Relaxed crystal structures

Nb3N2 (I4/mmm), relaxed in r2SCAN:
{"group": "I4/mmm", "cell": {"a": 3.095, "c": 12.8}, "sites": [["Nb", "2a", 0, 0, 0], ["Nb", "4e", 0, 0, 0.3487], ["N", "4e", 0, 0, 0.1737]]}

Nb8N9 (I-4m2), relaxed in r2SCAN:
{"group": "I-4m2", "cell": {"a": 2.924, "c": 42.437}, "sites": [["Nb", "4f", 0, 0.5, 0.0332], ["Nb", "4e", 0, 0, 0.4055], ["Nb", "4f", 0, 0.5, 0.155], ["Nb", "4e", 0, 0, 0.283], ["N", "2a", 0, 0, 0], ["N", "4f", 0, 0.5, 0.9453], ["N", "4e", 0, 0, 0.1147], ["N", "4f", 0, 0.5, 0.825], ["N", "4e", 0, 0, 0.2303]]}

Nb12N13 (C2/m), relaxed in r2SCAN:
{"group": "C2/m", "cell": {"a": 5.158, "b": 8.935, "c": 35.616, "beta": 92.77}, "sites": [["Nb", "4g", 0, 0.3333, 0], ["Nb", "4i", 0.3538, 0, 0.0728], ["Nb", "8j", 0.3595, 0.3352, 0.0728], ["Nb", "4i", 0.3841, 0, 0.1536], ["Nb", "8j", 0.3847, 0.3335, 0.1536], ["Nb", "4i", 0.4076, 0, 0.2345], ["Nb", "8j", 0.4133, 0.3352, 0.2345], ["Nb", "8j", 0.1023, 0.3333, 0.3073], ["Nb", "4i", 0.7971, 0, 0.3801], ["Nb", "8j", 0.7913, 0.3353, 0.3801], ["Nb", "4i", 0.8205, 0, 0.4607], ["Nb", "8j", 0.82, 0.3335, 0.4607], ["N", "4i", 0.6756, 0, 0.0359], ["N", "8j", 0.6801, 0.3319, 0.0359], ["N", "4i", 0.7027, 0, 0.1137], ["N", "8j", 0.7054, 0.3325, 0.1137], ["N", "4i", 0.7293, 0, 0.1935], ["N", "8j", 0.732, 0.3325, 0.1935], ["N", "4i", 0.7539, 0, 0.2714], ["N", "8j", 0.7586, 0.3318, 0.2714], ["N", "4i", 0.4505, 0, 0.3432], ["N", "8j", 0.4461, 0.3319, 0.3432], ["N", "4i", 0.4752, 0, 0.4209], ["N", "8j", 0.4727, 0.3325, 0.421], ["N", "2d", 0, 0.5, 0.5], ["N", "4h", 0, 0.1668, 0.5]]}

Nb12N13 (P63/m), relaxed in r2SCAN:
{"group": "P6_3/m", "cell": {"a": 10.71, "c": 5.496}, "sites": [["Nb", "6h", 0.5595, 0.5888, 0.25], ["Nb", "6h", 0.0999, 0.7381, 0.25], ["Nb", "6h", 0.871, 0.8202, 0.25], ["Nb", "6h", 0.7922, 0.5103, 0.25], ["N", "2b", 0, 0, 0], ["N", "12i", 0.229, 0.9203, -0.0002], ["N", "12i", 0.5324, 0.1466, 0.0088]]}

Nb18N19 (P-4m2), relaxed in r2SCAN:
{"group": "P-4m2", "cell": {"a": 2.914, "c": 46.929}, "sites": [["Nb", "2g", 0, 0.5, 0.0301], ["Nb", "2f", 0.5, 0.5, 0.0854], ["Nb", "2g", 0, 0.5, 0.1401], ["Nb", "2f", 0.5, 0.5, 0.1948], ["Nb", "2g", 0, 0.5, 0.2494], ["Nb", "2f", 0.5, 0.5, 0.3041], ["Nb", "2g", 0, 0.5, 0.3589], ["Nb", "2f", 0.5, 0.5, 0.4137], ["Nb", "2g", 0, 0.5, 0.5301], ["N", "1a", 0, 0, 0], ["N", "2g", 0, 0.5, 0.9505], ["N", "2e", 0, 0, 0.1039], ["N", "2g", 0, 0.5, 0.8415], ["N", "2e", 0, 0, 0.2131], ["N", "2g", 0, 0.5, 0.7323], ["N", "2e", 0, 0, 0.3224], ["N", "2g", 0, 0.5, 0.6229], ["N", "2e", 0, 0, 0.4317], ["N", "2g", 0, 0.5, 0.4821]]}

Nb18N19 (Pmm2), relaxed in r2SCAN:
{"group": "Pmm2", "cell": {"a": 2.97, "b": 53.425, "c": 5.117}, "sites": [["Nb", "2g", 0, 0.0269, 0.6662], ["Nb", "2h", 0.5, 0.0269, 0.1662], ["Nb", "2g", 0, 0.0807, 0.6662], ["Nb", "2h", 0.5, 0.0807, 0.1662], ["Nb", "2g", 0, 0.1347, 0.6667], ["Nb", "2h", 0.5, 0.1343, 0.1664], ["Nb", "2g", 0, 0.1892, 0.6625], ["Nb", "2h", 0.5, 0.1877, 0.1691], ["Nb", "2g", 0, 0.2365, 0.0147], ["Nb", "2g", 0, 0.2839, 0.3668], ["Nb", "2h", 0.5, 0.2854, 0.8602], ["Nb", "2g", 0, 0.3384, 0.3626], ["Nb", "2h", 0.5, 0.3388, 0.8629], ["Nb", "2g", 0, 0.3924, 0.3631], ["Nb", "2h", 0.5, 0.3925, 0.8631], ["Nb", "2g", 0, 0.4462, 0.3631], ["Nb", "2h", 0.5, 0.4462, 0.8631], ["Nb", "1b", 0, 0.5, 0.3631], ["Nb", "1d", 0.5, 0.5, 0.8631], ["N", "1a", 0, 0, 0.3327], ["N", "1c", 0.5, 0, 0.8326], ["N", "2g", 0, 0.0537, 0.3327], ["N", "2h", 0.5, 0.0537, 0.8326], ["N", "2g", 0, 0.1073, 0.3331], ["N", "2h", 0.5, 0.1074, 0.8322], ["N", "2g", 0, 0.1605, 0.3343], ["N", "2h", 0.5, 0.1609, 0.832], ["N", "2g", 0, 0.2112, 0.3229], ["N", "2h", 0.5, 0.2133, 0.8388], ["N", "2g", 0, 0.2619, 0.7065], ["N", "2h", 0.5, 0.2598, 0.1905], ["N", "2g", 0, 0.3126, 0.695], ["N", "2h", 0.5, 0.3122, 0.1973], ["N", "2g", 0, 0.3658, 0.6962], ["N", "2h", 0.5, 0.3657, 0.1971], ["N", "2g", 0, 0.4194, 0.6966], ["N", "2h", 0.5, 0.4194, 0.1967], ["N", "2g", 0, 0.4731, 0.6966], ["N", "2h", 0.5, 0.4731, 0.1967]]}

Nb18N19 (C2), relaxed in r2SCAN:
{"group": "C2", "cell": {"a": 18.62, "b": 5.121, "c": 9.024, "beta": 108.38}, "sites": [["Nb", "4c", 0.0772, 0.5074, 0.1038], ["Nb", "4c", 0.1559, -0.0051, 0.2094], ["Nb", "4c", 0.2363, 0.5, 0.3149], ["Nb", "4c", 0.3156, 0, 0.4194], ["Nb", "4c", 0.3948, 0.4982, 0.5223], ["Nb", "4c", 0.4731, 0.0033, 0.6305], ["Nb", "4c", 0.5495, 0.5037, 0.7506], ["Nb", "4c", 0.6314, 0.0035, 0.8437], ["Nb", "4c", 0.7104, 0.4977, 0.9484], ["N", "2b", 0, 0.8366, 0.5], ["N", "4c", 0.5786, 0.8325, 0.6082], ["N", "4c", 0.657, 0.3348, 0.7129], ["N", "4c", 0.7373, 0.8346, 0.8148], ["N", "4c", 0.8172, 0.3316, 0.92], ["N", "4c", 0.8898, 0.8236, 0.0214], ["N", "4c", 0.9735, 0.3609, 0.1342], ["N", "4c", 0.0574, 0.8238, 0.2485], ["N", "4c", 0.1312, 0.3308, 0.341], ["N", "4c", 0.2105, 0.8344, 0.4475]]}
